Relaxed structures from a DFT study of a free-standing (001) film of 6 cation layers cut from polar orthorhombic (Pca21) ZrO2; polar axis c, in-plane lattice relaxed, with areas as cut, with 1 × (OH⁻ added on the positive face and H⁺ added on the negative face) per 27 Å² cell

They can include metastable forms, forms that only their symmetry keeps from distorting, and reference structures, such as a clean host or a free molecule. Many lattices were held, and may come from another functional. Learned potentials proposed many of the starting structures, and made any amorphous part.

A film (2 H, 25 O and 12 Zr atoms), relaxed in r2SCAN+rVV10:
39
Lattice="5.0622 0 0 0 5.2732 0 0 0 29.9" pbc="T T F"
H 1.41 2.066 7.011
O 2.123 1.394 7.105
O 0.304 3.306 7.736
O 4.406 0.51 8.195
Zr 3.718 2.342 8.379
Zr 1.153 5.098 8.396
O 2.646 3.865 9.369
O 2.184 1.238 9.643
O 4.538 2.041 10.344
O 0.395 4.606 10.34
Zr 3.646 0.152 10.796
Zr 1.324 2.771 10.861
O 2.723 3.983 12.029
O 2.291 1.345 12.125
O 4.633 0.611 12.729
O 0.395 3.247 12.775
Zr 3.698 2.413 13.357
Zr 1.322 5.066 13.353
O 2.3 1.196 14.641
O 2.717 3.837 14.599
O 4.66 1.916 15.246
O 0.362 4.557 15.254
Zr 3.674 0.118 15.882
Zr 1.348 2.761 15.881
O 2.701 3.998 17.142
O 2.303 1.362 17.187
O 4.647 0.634 17.771
O 0.351 3.276 17.771
Zr 1.305 5.073 18.404
Zr 3.739 2.401 18.464
O 2.676 3.852 19.613
O 2.27 1.192 19.715
O 4.674 1.903 20.388
O 0.27 4.52 20.357
Zr 1.443 2.807 20.918
Zr 3.528 0.04 20.966
O 2.573 4.04 22.121
O 2.408 1.455 22.282
H 2.832 2.075 22.889

A film (2 H, 25 O and 12 Zr atoms), relaxed in r2SCAN+rVV10:
39
Lattice="5.0622 0 0 0 5.2732 0 0 0 29.8" pbc="T T F"
H 1.433 2.1 6.995
O 2.146 1.429 7.09
O 0.328 3.342 7.72
O 4.431 0.547 8.174
Zr 3.741 2.377 8.362
Zr 1.176 5.132 8.378
O 2.669 3.9 9.355
O 2.208 1.273 9.627
O 4.562 2.076 10.327
O 0.417 4.642 10.323
Zr 3.669 0.188 10.781
Zr 1.346 2.807 10.846
O 2.746 4.023 12.016
O 2.314 1.386 12.11
O 4.657 0.655 12.714
O 0.419 3.289 12.763
Zr 3.719 2.458 13.343
Zr 1.345 5.11 13.34
O 2.325 1.241 14.626
O 2.742 3.883 14.59
O 4.683 1.961 15.235
O 0.386 4.606 15.246
Zr 3.697 0.166 15.874
Zr 1.37 2.807 15.869
O 2.728 4.041 17.137
O 2.327 1.408 17.167
O 4.668 0.685 17.774
O 0.374 3.322 17.756
Zr 3.75 2.461 18.448
Zr 1.324 5.115 18.4
O 2.704 3.9 19.614
O 2.299 1.261 19.684
O 0.295 4.559 20.331
O 4.682 1.958 20.421
Zr 3.554 0.115 20.921
Zr 1.473 2.872 20.956
O 2.545 4.157 22.111
O 2.346 1.455 22.287
H 1.947 0.746 22.805

A film (2 H, 25 O and 12 Zr atoms), relaxed in r2SCAN+rVV10:
39
Lattice="5.0622 0 0 0 5.2732 0 0 0 29.7" pbc="T T F"
O 2.087 1.416 7.002
H 0.908 2.62 7.072
O 0.264 3.318 7.384
O 4.437 0.505 8.04
Zr 3.559 2.27 8.12
Zr 1.221 5.203 8.167
O 2.628 3.863 9.106
O 2.203 1.248 9.481
O 4.554 2.069 10.138
O 0.431 4.628 10.144
Zr 3.71 0.181 10.609
Zr 1.312 2.808 10.682
O 2.751 4.022 11.826
O 2.317 1.386 11.94
O 4.666 0.655 12.532
O 0.419 3.292 12.588
Zr 3.715 2.458 13.16
Zr 1.36 5.113 13.158
O 2.746 3.885 14.404
O 2.329 1.243 14.452
O 4.687 1.965 15.053
O 0.391 4.608 15.066
Zr 3.705 0.168 15.694
Zr 1.372 2.81 15.689
O 2.329 1.414 16.998
O 2.728 4.048 16.952
O 4.673 0.688 17.582
O 0.376 3.328 17.582
Zr 1.33 5.125 18.215
Zr 3.762 2.457 18.276
O 2.7 3.907 19.426
O 2.293 1.246 19.527
O 4.696 1.959 20.202
O 0.291 4.575 20.166
Zr 1.464 2.863 20.728
Zr 3.55 0.096 20.781
O 2.592 4.096 21.934
O 2.429 1.512 22.095
H 2.854 2.135 22.698

A film (2 H, 25 O and 12 Zr atoms), relaxed in r2SCAN+rVV10 with the lattice free:
39
Lattice="5.0087 -0.0586 0 -0.061 5.3034 0 0 0 30" pbc="T T F"
H 1.356 2.053 7.011
O 2.068 1.383 7.119
O 0.25 3.332 7.722
O 4.336 0.467 8.241
Zr 3.633 2.306 8.403
Zr 1.068 5.107 8.417
O 2.568 3.851 9.39
O 2.132 1.219 9.667
O 4.463 2.008 10.369
O 0.332 4.615 10.368
Zr 3.613 0.116 10.813
Zr 1.295 2.772 10.892
O 2.248 1.326 12.145
O 2.663 3.981 12.058
O 4.578 0.568 12.766
O 0.362 3.259 12.806
Zr 3.62 2.384 13.393
Zr 1.245 5.08 13.383
O 2.655 3.835 14.625
O 2.257 1.179 14.674
O 4.591 1.882 15.28
O 0.314 4.584 15.303
Zr 3.645 0.086 15.915
Zr 1.321 2.77 15.92
O 2.265 1.348 17.218
O 2.641 3.998 17.182
O 4.593 0.591 17.828
O 0.316 3.288 17.807
Zr 1.229 5.082 18.449
Zr 3.659 2.371 18.506
O 2.62 3.847 19.653
O 2.233 1.173 19.759
O 4.604 1.864 20.449
O 0.229 4.545 20.398
Zr 3.509 0.011 21.004
Zr 1.413 2.805 20.974
O 2.521 4.036 22.178
O 2.34 1.423 22.319
H 2.746 1.984 22.989
